Relaxed structures from a DFT study of Ti3O (P-31c)

They can include metastable forms and reference structures, such as a clean host or a free molecule. Learned potentials proposed many of the starting structures, and made any amorphous part.

A crystal (Ti3O), relaxed in rev-vdW-DF2:
{"group": "P312", "cell": {"a": 5.122, "c": 14.193}, "sites": [["O", "1b", 0, 0, 0.5], ["O", "1d", "1/3", "2/3", 0.5], ["O", "2h", "1/3", "2/3", 0.1669], ["O", "2i", "2/3", "1/3", 0.167], ["Ti", "6l", 0.0049, 0.3329, 0.5881], ["Ti", "6l", 0.3378, 0.0001, 0.9211], ["Ti", "6l", 0.3383, 0.0004, 0.2553]]}

A crystal (Ti3O), relaxed in rev-vdW-DF2:
{"group": "P-31c", "cell": {"a": 5.125, "c": 9.444}, "sites": [["O", "2a", 0, 0, 0.25], ["O", "2d", "1/3", "2/3", 0.75], ["Ti", "12i", 0.0053, 0.3338, 0.6176]]}
